Relaxed structures from a DFT study of SiClCH3 adsorbed on Si-terminated C49-TiSi2(021) (axes a < c < b)

They can include metastable forms and reference structures, such as a clean host or a free molecule. Learned potentials proposed many of the starting structures, and made any amorphous part.

A slab (CClH3Si61Ti30), relaxed in rev-vdW-DF2 with the first 50 atoms held:
96
Lattice="11.7086 0 0 -1.6479 11.592 0 0 0 25" pbc="T T F"
Si 1.822 2.099 6
Si 10.859 4.418 6
Si 8.188 6.736 6
Si 5.517 9.055 6
Si 2.845 11.373 6
Si 8.806 2.053 6.371
Si 6.135 4.371 6.371
Si 3.464 6.689 6.371
Si 0.793 9.008 6.371
Si 9.83 11.326 6.371
Ti 7.108 0.096 7.026
Ti 4.437 2.414 7.026
Ti 1.766 4.732 7.026
Ti -0.906 7.051 7.026
Ti 8.132 9.369 7.026
Ti 11.299 2.226 7.299
Ti 8.627 4.544 7.299
Ti 5.956 6.863 7.299
Ti 3.285 9.181 7.299
Ti 0.614 11.499 7.299
Si 9.6 0.269 7.954
Si 6.929 2.587 7.954
Si 4.258 4.906 7.954
Si 1.586 7.224 7.954
Si -1.085 9.543 7.954
Si 4.876 0.222 8.325
Si 2.205 2.541 8.325
Si -0.466 4.859 8.325
Si 8.571 7.177 8.325
Si 5.9 9.496 8.325
Si 0.732 0.844 9.162
Si 9.77 3.162 9.162
Si 7.098 5.481 9.162
Si 4.427 7.799 9.162
Si 1.756 10.117 9.162
Si 7.717 0.797 9.533
Si 5.045 3.115 9.533
Si 2.374 5.434 9.533
Si -0.297 7.752 9.533
Si 8.74 10.07 9.533
Ti 3.347 1.158 10.188
Ti 0.676 3.477 10.188
Ti 9.713 5.795 10.188
Ti 7.042 8.114 10.188
Ti 4.371 10.432 10.188
Ti 10.209 0.97 10.46
Ti 7.538 3.289 10.46
Ti 4.866 5.607 10.46
Ti 2.195 7.926 10.46
Ti -0.476 10.244 10.46
Si 5.843 1.344 11.129
Si 3.174 3.653 11.13
Si 0.504 5.974 11.131
Si 9.544 8.293 11.126
Si 6.866 10.605 11.152
Si 1.15 1.327 11.516
Si 10.188 3.646 11.517
Si 7.525 5.957 11.51
Si 4.834 8.265 11.506
Si 2.163 10.603 11.505
Si 8.716 1.954 12.323
Si 6.047 4.266 12.313
Si 0.695 8.9 12.314
Si 9.742 11.222 12.32
Si 3.394 6.605 12.397
Si 3.922 1.819 12.81
Si 1.258 4.147 12.79
Si 10.298 6.459 12.795
Si 7.647 8.757 12.815
Si 4.924 11.128 12.8
Ti 11.259 2.179 13.339
Ti 8.575 4.496 13.346
Ti 5.935 6.798 13.316
Ti 3.214 9.157 13.296
Ti 0.565 11.44 13.337
Ti 6.454 2.052 13.61
Ti 3.785 4.357 13.584
Ti 1.121 6.68 13.595
Ti 10.158 8.996 13.612
Ti 7.504 11.345 13.6
Si 5.849 9.435 14.292
Si 4.773 0.132 14.354
Si 2.123 2.455 14.354
Si -0.539 4.773 14.354
Si 8.529 7.048 14.358
Si 8.887 2.155 14.638
Si 6.188 4.468 14.633
Si 0.881 9.079 14.628
Si 9.916 11.419 14.635
Si 3.501 6.697 14.772
Si 4.915 8.135 16.009
H 3.19 9.762 16.802
Cl 6.3 7.08 17.21
C 3.971 9.157 17.28
H 4.675 9.821 17.803
H 3.513 8.476 18.013

A slab (CClH3Si61Ti30), relaxed in rev-vdW-DF2 with the first 50 atoms held:
96
Lattice="11.7086 0 0 -1.6479 11.592 0 0 0 25" pbc="T T F"
Si 1.822 2.099 6
Si 10.859 4.418 6
Si 8.188 6.736 6
Si 5.517 9.055 6
Si 2.845 11.373 6
Si 8.806 2.053 6.371
Si 6.135 4.371 6.371
Si 3.464 6.689 6.371
Si 0.793 9.008 6.371
Si 9.83 11.326 6.371
Ti 7.108 0.096 7.026
Ti 4.437 2.414 7.026
Ti 1.766 4.732 7.026
Ti -0.906 7.051 7.026
Ti 8.132 9.369 7.026
Ti 11.299 2.226 7.299
Ti 8.627 4.544 7.299
Ti 5.956 6.863 7.299
Ti 3.285 9.181 7.299
Ti 0.614 11.499 7.299
Si 9.6 0.269 7.954
Si 6.929 2.587 7.954
Si 4.258 4.906 7.954
Si 1.586 7.224 7.954
Si -1.085 9.543 7.954
Si 4.876 0.222 8.325
Si 2.205 2.541 8.325
Si -0.466 4.859 8.325
Si 8.571 7.177 8.325
Si 5.9 9.496 8.325
Si 0.732 0.844 9.162
Si 9.77 3.162 9.162
Si 7.098 5.481 9.162
Si 4.427 7.799 9.162
Si 1.756 10.117 9.162
Si 7.717 0.797 9.533
Si 5.045 3.115 9.533
Si 2.374 5.434 9.533
Si -0.297 7.752 9.533
Si 8.74 10.07 9.533
Ti 3.347 1.158 10.188
Ti 0.676 3.477 10.188
Ti 9.713 5.795 10.188
Ti 7.042 8.114 10.188
Ti 4.371 10.432 10.188
Ti 10.209 0.97 10.46
Ti 7.538 3.289 10.46
Ti 4.866 5.607 10.46
Ti 2.195 7.926 10.46
Ti -0.476 10.244 10.46
Si 5.841 1.337 11.137
Si 3.179 3.654 11.136
Si 0.499 5.98 11.136
Si 9.539 8.29 11.137
Si 6.867 10.61 11.135
Si 1.131 1.294 11.49
Si 10.159 3.62 11.49
Si 7.515 5.953 11.515
Si 4.847 8.283 11.512
Si 2.165 10.597 11.515
Si 8.697 1.94 12.32
Si 6.04 4.266 12.324
Si 3.376 6.588 12.307
Si 0.702 8.899 12.324
Si 9.733 11.202 12.319
Si 3.955 1.834 12.825
Si 1.258 4.148 12.755
Si 10.296 6.492 12.826
Si 7.623 8.779 12.815
Si 4.948 11.101 12.816
Ti 11.234 2.151 13.278
Ti 5.914 6.815 13.332
Ti 3.244 9.133 13.332
Ti 8.591 4.492 13.357
Ti 0.567 11.456 13.357
Ti 6.458 2.056 13.616
Ti 3.791 4.39 13.588
Ti 1.142 6.69 13.588
Ti 10.164 9.001 13.616
Ti 7.492 11.33 13.616
Si 2.037 2.417 14.319
Si -0.564 4.675 14.321
Si 4.792 0.129 14.369
Si 8.491 7.081 14.369
Si 5.823 9.408 14.363
Si 8.895 2.154 14.635
Si 6.218 4.473 14.638
Si 3.558 6.797 14.615
Si 0.882 9.104 14.638
Si 9.918 11.428 14.635
Si 0.796 3.613 15.998
H 2.318 5.389 16.868
Cl 11.354 2.288 17.184
C 1.677 4.62 17.318
H 2.294 3.945 17.931
H 0.927 5.099 17.966

A slab (CClH3Si61Ti30), relaxed in rev-vdW-DF2 with the first 50 atoms held:
96
Lattice="11.7086 0 0 -1.6479 11.592 0 0 0 25" pbc="T T F"
Si 1.822 2.099 6
Si 10.859 4.418 6
Si 8.188 6.736 6
Si 5.517 9.055 6
Si 2.845 11.373 6
Si 8.806 2.053 6.371
Si 6.135 4.371 6.371
Si 3.464 6.689 6.371
Si 0.793 9.008 6.371
Si 9.83 11.326 6.371
Ti 7.108 0.096 7.026
Ti 4.437 2.414 7.026
Ti 1.766 4.732 7.026
Ti -0.906 7.051 7.026
Ti 8.132 9.369 7.026
Ti 11.299 2.226 7.299
Ti 8.627 4.544 7.299
Ti 5.956 6.863 7.299
Ti 3.285 9.181 7.299
Ti 0.614 11.499 7.299
Si 9.6 0.269 7.954
Si 6.929 2.587 7.954
Si 4.258 4.906 7.954
Si 1.586 7.224 7.954
Si -1.085 9.543 7.954
Si 4.876 0.222 8.325
Si 2.205 2.541 8.325
Si -0.466 4.859 8.325
Si 8.571 7.177 8.325
Si 5.9 9.496 8.325
Si 0.732 0.844 9.162
Si 9.77 3.162 9.162
Si 7.098 5.481 9.162
Si 4.427 7.799 9.162
Si 1.756 10.117 9.162
Si 7.717 0.797 9.533
Si 5.045 3.115 9.533
Si 2.374 5.434 9.533
Si -0.297 7.752 9.533
Si 8.74 10.07 9.533
Ti 3.347 1.158 10.188
Ti 0.676 3.477 10.188
Ti 9.713 5.795 10.188
Ti 7.042 8.114 10.188
Ti 4.371 10.432 10.188
Ti 10.209 0.97 10.46
Ti 7.538 3.289 10.46
Ti 4.866 5.607 10.46
Ti 2.195 7.926 10.46
Ti -0.476 10.244 10.46
Si 5.851 1.336 11.137
Si 3.171 3.663 11.137
Si 0.504 5.968 11.139
Si 9.538 8.291 11.135
Si 6.861 10.613 11.139
Si 1.119 1.303 11.488
Si 10.185 3.635 11.514
Si 7.519 5.965 11.511
Si 4.837 8.277 11.514
Si 2.156 10.565 11.488
Si 8.71 1.947 12.323
Si 6.05 4.272 12.305
Si 3.373 6.579 12.323
Si 0.694 8.88 12.32
Si 9.718 11.211 12.32
Si 3.931 1.831 12.755
Si 1.262 4.166 12.839
Si 10.295 6.461 12.813
Si 7.619 8.783 12.813
Si 4.97 11.109 12.839
Ti 8.584 4.497 13.332
Ti 5.916 6.813 13.332
Ti 0.542 11.417 13.265
Ti 11.258 2.175 13.355
Ti 3.24 9.134 13.355
Ti 6.463 2.077 13.59
Ti 3.818 4.372 13.59
Ti 1.126 6.68 13.615
Ti 10.161 9.009 13.617
Ti 7.479 11.329 13.615
Si 4.683 0.103 14.328
Si 2.114 2.332 14.328
Si -0.548 4.766 14.371
Si 8.495 7.09 14.361
Si 5.819 9.401 14.371
Si 8.889 2.155 14.636
Si 6.228 4.478 14.615
Si 3.554 6.785 14.636
Si 0.888 9.109 14.631
Si 9.917 11.435 14.631
Si 3.475 1.305 16.024
H 0.29 11.109 16.887
Cl 4.611 2.617 17.226
C 2.588 0.282 17.331
H 1.981 0.95 17.962
H 1.687 11.384 17.974

A slab (CClH3Si61Ti30), relaxed in rev-vdW-DF2 with the first 50 atoms held:
96
Lattice="11.7086 0 0 -1.6479 11.592 0 0 0 25" pbc="T T F"
Si 1.822 2.099 6
Si 10.859 4.418 6
Si 8.188 6.736 6
Si 5.517 9.055 6
Si 2.845 11.373 6
Si 8.806 2.053 6.371
Si 6.135 4.371 6.371
Si 3.464 6.689 6.371
Si 0.793 9.008 6.371
Si 9.83 11.326 6.371
Ti 7.108 0.096 7.026
Ti 4.437 2.414 7.026
Ti 1.766 4.732 7.026
Ti -0.906 7.051 7.026
Ti 8.132 9.369 7.026
Ti 11.299 2.226 7.299
Ti 8.627 4.544 7.299
Ti 5.956 6.863 7.299
Ti 3.285 9.181 7.299
Ti 0.614 11.499 7.299
Si 9.6 0.269 7.954
Si 6.929 2.587 7.954
Si 4.258 4.906 7.954
Si 1.586 7.224 7.954
Si -1.085 9.543 7.954
Si 4.876 0.222 8.325
Si 2.205 2.541 8.325
Si -0.466 4.859 8.325
Si 8.571 7.177 8.325
Si 5.9 9.496 8.325
Si 0.732 0.844 9.162
Si 9.77 3.162 9.162
Si 7.098 5.481 9.162
Si 4.427 7.799 9.162
Si 1.756 10.117 9.162
Si 7.717 0.797 9.533
Si 5.045 3.115 9.533
Si 2.374 5.434 9.533
Si -0.297 7.752 9.533
Si 8.74 10.07 9.533
Ti 3.347 1.158 10.188
Ti 0.676 3.477 10.188
Ti 9.713 5.795 10.188
Ti 7.042 8.114 10.188
Ti 4.371 10.432 10.188
Ti 10.209 0.97 10.46
Ti 7.538 3.289 10.46
Ti 4.866 5.607 10.46
Ti 2.195 7.926 10.46
Ti -0.476 10.244 10.46
Si 5.844 1.338 11.135
Si 3.173 3.656 11.126
Si 0.502 5.973 11.139
Si 9.538 8.292 11.132
Si 6.867 10.61 11.132
Si 1.128 1.299 11.499
Si 10.182 3.64 11.515
Si 7.516 5.958 11.513
Si 4.841 8.28 11.513
Si 2.169 10.59 11.513
Si 8.708 1.944 12.322
Si 6.052 4.262 12.324
Si 3.368 6.594 12.324
Si 0.699 8.893 12.323
Si 9.73 11.211 12.328
Si 3.92 1.835 12.838
Si 1.264 4.14 12.841
Si 10.284 6.468 12.797
Si 7.621 8.78 12.802
Si 4.956 11.091 12.799
Ti 11.237 2.172 13.339
Ti 8.575 4.487 13.344
Ti 5.913 6.812 13.334
Ti 3.236 9.12 13.346
Ti 0.57 11.429 13.338
Ti 6.461 2.043 13.607
Ti 3.812 4.398 13.6
Ti 1.113 6.683 13.615
Ti 10.152 9.004 13.61
Ti 7.484 11.318 13.609
Si 4.814 0.103 14.349
Si -0.583 4.778 14.348
Si 2.029 2.33 14.358
Si 8.492 7.09 14.364
Si 5.824 9.402 14.364
Si 8.884 2.138 14.638
Si 6.207 4.486 14.643
Si 3.569 6.778 14.642
Si 0.867 9.097 14.639
Si 9.908 11.417 14.645
Si 3.203 3.664 16
H 4.839 1.952 16.777
Cl 1.783 4.679 17.186
C 4.145 2.646 17.271
H 3.45 2.08 17.908
H 4.724 3.329 17.912

A slab (CClH3Si61Ti30), relaxed in rev-vdW-DF2 with the first 50 atoms held:
96
Lattice="11.7086 0 0 -1.6479 11.592 0 0 0 25" pbc="T T F"
Si 1.822 2.099 6
Si 10.859 4.418 6
Si 8.188 6.736 6
Si 5.517 9.055 6
Si 2.845 11.373 6
Si 8.806 2.053 6.371
Si 6.135 4.371 6.371
Si 3.464 6.689 6.371
Si 0.793 9.008 6.371
Si 9.83 11.326 6.371
Ti 7.108 0.096 7.026
Ti 4.437 2.414 7.026
Ti 1.766 4.732 7.026
Ti -0.906 7.051 7.026
Ti 8.132 9.369 7.026
Ti 11.299 2.226 7.299
Ti 8.627 4.544 7.299
Ti 5.956 6.863 7.299
Ti 3.285 9.181 7.299
Ti 0.614 11.499 7.299
Si 9.6 0.269 7.954
Si 6.929 2.587 7.954
Si 4.258 4.906 7.954
Si 1.586 7.224 7.954
Si -1.085 9.543 7.954
Si 4.876 0.222 8.325
Si 2.205 2.541 8.325
Si -0.466 4.859 8.325
Si 8.571 7.177 8.325
Si 5.9 9.496 8.325
Si 0.732 0.844 9.162
Si 9.77 3.162 9.162
Si 7.098 5.481 9.162
Si 4.427 7.799 9.162
Si 1.756 10.117 9.162
Si 7.717 0.797 9.533
Si 5.045 3.115 9.533
Si 2.374 5.434 9.533
Si -0.297 7.752 9.533
Si 8.74 10.07 9.533
Ti 3.347 1.158 10.188
Ti 0.676 3.477 10.188
Ti 9.713 5.795 10.188
Ti 7.042 8.114 10.188
Ti 4.371 10.432 10.188
Ti 10.209 0.97 10.46
Ti 7.538 3.289 10.46
Ti 4.866 5.607 10.46
Ti 2.195 7.926 10.46
Ti -0.476 10.244 10.46
Si 5.842 1.331 11.149
Si 3.176 3.653 11.134
Si 9.549 8.294 11.124
Si 6.859 10.613 11.133
Si 0.506 5.989 11.159
Si 1.126 1.342 11.476
Si 10.178 3.637 11.515
Si 7.514 5.958 11.509
Si 4.854 8.249 11.482
Si 2.15 10.565 11.493
Si 8.702 1.941 12.321
Si 6.045 4.259 12.326
Si 3.352 6.569 12.318
Si 9.731 11.221 12.305
Si 0.752 8.948 12.567
Si 3.933 1.831 12.807
Si 1.275 4.147 12.796
Si 10.3 6.484 12.807
Si 7.617 8.783 12.789
Si 4.946 11.097 12.819
Ti 11.256 2.155 13.323
Ti 8.568 4.494 13.335
Ti 5.914 6.807 13.322
Ti 3.354 9.093 13.291
Ti 0.526 11.575 13.263
Ti 6.458 2.044 13.631
Ti 3.8 4.38 13.614
Ti 10.113 9.015 13.6
Ti 7.497 11.325 13.603
Ti 1.117 6.637 13.706
Si -0.62 4.647 14.231
Si 2.127 2.477 14.342
Si 8.486 7.091 14.337
Si 5.856 9.395 14.342
Si 4.753 0.102 14.427
Si 8.881 2.135 14.637
Si 6.213 4.462 14.644
Si 3.578 6.793 14.625
Si 9.923 11.395 14.623
Si 1.508 9.806 14.856
Si -0.379 8.831 15.871
Cl 0.534 6.843 16.301
C -0.815 9.406 17.613
H -1.016 10.487 17.607
H 9.982 8.888 17.945
H -0.001 9.192 18.319
